Relaxed structures from a DFT study of perovskite NaTaO3; (001) film at 0% biaxial strain

They can include metastable forms, forms that only their symmetry keeps from distorting, and reference structures, such as a clean host or a free molecule. Many lattices were held, and may come from another functional. Learned potentials proposed many of the starting structures, and made any amorphous part.

A crystal, started in the perovskite structure (NaTaO3), loosely relaxed in PBEsol while clamped as a (001) film:
{"group": "Cc", "cell": {"a": 9.526, "b": 5.502, "c": 5.502, "beta": 124.68}, "sites": [["Na", "4a", 0.2513, 0.2545, 0.5059], ["O", "4a", 0.0241, 0.0396, 0.4825], ["O", "4a", 0.2484, 0.3037, 0.9955], ["O", "4a", 0.4716, 0.0385, 0.5087], ["Ta", "4a", 0.4999, 0.2501, 0.2512]]}

A crystal, started in the perovskite structure (NaTaO3), relaxed in PBEsol while clamped as a (001) film:
{"group": "P2_1/m", "cell": {"a": 5.471, "b": 7.781, "c": 5.531, "beta": 90.02}, "sites": [["Na", "2e", 0.0041, 0.25, 0.0225], ["Na", "2e", 0.496, 0.25, 0.5225], ["O", "2e", 0.0663, 0.75, 0.5127], ["O", "2e", 0.4336, 0.75, 0.012], ["O", "4f", 0.2142, 0.0341, 0.785], ["O", "4f", 0.2858, 0.0338, 0.285], ["Ta", "2b", 0.5, 0, 0], ["Ta", "2c", 0, 0, 0.5]]}

A crystal, started in the perovskite structure (NaTaO3), relaxed in r2SCAN+rVV10 while clamped as a (001) film:
{"group": "P2_1/m", "cell": {"a": 5.429, "b": 7.735, "c": 5.508, "beta": 90.02}, "sites": [["Na", "2e", 0.0062, 0.25, 0.0304], ["Na", "2e", 0.494, 0.25, 0.5304], ["O", "2e", 0.0746, 0.75, 0.5163], ["O", "2e", 0.4253, 0.75, 0.0159], ["O", "4f", 0.2095, 0.0384, 0.7893], ["O", "4f", 0.2905, 0.0382, 0.2893], ["Ta", "2b", 0.5, 0, 0], ["Ta", "2c", 0, 0, 0.5]]}

A crystal, started in the perovskite structure (NaTaO3), relaxed in LDA while clamped as a (001) film:
{"group": "P2_1/m", "cell": {"a": 5.397, "b": 7.693, "c": 5.481, "beta": 90.01}, "sites": [["Na", "2e", 0.006, 0.25, 0.0301], ["Na", "2e", 0.494, 0.25, 0.5301], ["O", "2e", 0.0762, 0.75, 0.517], ["O", "2e", 0.4238, 0.75, 0.0167], ["O", "4f", 0.209, 0.0393, 0.7897], ["O", "4f", 0.291, 0.0391, 0.2897], ["Ta", "2b", 0.5, 0, 0], ["Ta", "2c", 0, 0, 0.5]]}
